Relaxed structures: CaZnAsI

In CaZnAsI, every Zn atom was replaced by Mg, Cd or Hg. Each began in the structure of CaZnAsI, and the atoms and the lattice relaxed within its symmetry.

CaCdAsI (Pmm2), held on the lattice of CaZnAsI, relaxed in PBEsol (VASP):
{"group": "Pmm2", "cell": {"a": 4.284, "b": 4.771, "c": 6.635}, "sites": [["As", "1c", 0.5, 0, 0.3253], ["Ca", "1d", 0.5, 0.5, 0.1223], ["Cd", "1a", 0, 0, 0.5152], ["I", "1b", 0, 0.5, 0.8009]]}
